Relaxed point defects in TaSc4C4 (C2/m)

Each is one defect in a periodic cell, named by the atoms that it adds and removes. Nearby atoms may have rearranged, and its site needn't be the most stable one. Unless it was free, the lattice is the bulk crystal's, which may come from another functional.

O in place of one C atom (C47OSc48Ta12, net moment 9.6 μB), relaxed in r2SCAN:
108
Lattice="0 9.7864 0 -11.6957 -14.6796 0.0365 -25.2677 -29.3591 13.0076" pbc="T T T"
C -11.692 -11.422 0.049
C -0.006 6.529 0.001
C -11.693 -4.891 0.062
Sc -9.356 -11.417 0.247
Sc -9.361 -8.13 0.262
Sc -9.351 -4.915 0.26
C -7.05 -8.155 0.624
C -7.052 -4.891 0.616
C -7.054 -1.629 0.63
Ta -4.814 -4.886 0.989
Ta -4.825 -1.631 0.966
Ta -4.823 1.631 0.981
C -2.621 -1.611 1.295
C -2.623 1.614 1.301
C -2.642 4.895 1.277
Sc -12.045 -13.054 1.638
Sc -12.041 -9.784 1.64
Sc -12.006 -6.522 1.635
Sc -7.269 -6.521 2.3
Sc -7.245 -3.262 2.302
Sc -7.24 0.002 2.302
C -5.021 -3.267 2.524
C -5.014 0.007 2.531
C -5.019 3.264 2.533
Sc -14.472 -14.704 2.837
Sc -14.453 -11.411 2.83
Sc -14.451 -8.132 2.847
O -12.164 -14.675 3.271
C -12.163 -11.448 3.271
C -12.162 -8.134 3.271
Sc -9.873 -11.411 3.712
Sc -9.873 -8.133 3.695
Sc -9.852 -4.917 3.705
C -19.304 -22.84 4.018
C -19.311 -19.566 4.01
C -19.306 -16.308 4.009
Sc -17.085 -19.571 4.24
Sc -17.056 -16.307 4.242
Sc -17.079 -13.048 4.24
Sc -12.28 -13.054 4.904
Sc -12.284 -9.784 4.902
Sc -12.319 -6.522 4.906
C -21.704 -21.184 5.247
C -21.701 -17.958 5.241
C -21.683 -24.464 5.265
Ta -19.501 -21.205 5.576
Ta -19.502 -17.942 5.561
Ta -19.51 -14.673 5.553
C -17.275 -17.941 5.918
C -17.273 -14.677 5.927
C -17.271 -11.415 5.912
Sc -14.974 -14.701 6.282
Sc -14.969 -11.417 6.295
Sc -14.964 -8.13 6.28
C -24.319 -22.83 6.541
C -12.631 -14.677 6.481
C -12.633 -11.422 6.493
Sc -21.995 -26.097 6.733
Sc -21.998 -22.83 6.731
Sc -21.99 -19.573 6.741
C -19.709 -22.823 7.125
C -19.704 -19.574 7.129
C -19.704 -16.316 7.128
Ta -17.444 -19.566 7.482
Ta -17.457 -16.306 7.481
Ta -17.444 -13.055 7.483
C -15.283 -16.31 7.779
C -15.286 -13.047 7.767
C -15.284 -9.784 7.764
Sc -24.675 -27.73 8.129
Sc -24.674 -24.465 8.131
Sc -24.671 -21.2 8.138
Sc -19.875 -21.202 8.803
Sc -19.879 -17.939 8.804
Sc -19.884 -14.679 8.804
C -17.649 -17.943 9.038
C -17.654 -14.676 9.033
C -17.65 -11.415 9.041
Sc -27.078 -29.359 9.322
Sc -27.079 -26.095 9.32
Sc -27.078 -22.834 9.32
C -24.797 -29.356 9.775
C -24.796 -26.096 9.775
C -24.796 -22.836 9.775
Sc -22.514 -26.095 10.23
Sc -22.514 -22.834 10.23
Sc -22.514 -19.572 10.228
C -31.944 -37.516 10.512
C -31.939 -34.249 10.516
C -31.943 -30.988 10.509
Sc -29.709 -34.252 10.746
Sc -29.717 -30.989 10.747
Sc -29.714 -27.726 10.745
Sc -24.918 -27.73 11.42
Sc -24.919 -24.465 11.419
Sc -24.922 -21.2 11.412
C -34.309 -39.143 11.786
C -34.309 -35.882 11.771
C -34.306 -32.62 11.783
Ta -32.136 -35.879 12.069
Ta -32.149 -32.628 12.067
Ta -32.149 -29.352 12.067
C -29.884 -32.61 12.425
C -29.889 -29.36 12.421
C -29.889 -26.103 12.421
Sc -27.602 -29.359 12.809
Sc -27.598 -26.097 12.816
Sc -27.595 -22.83 12.818
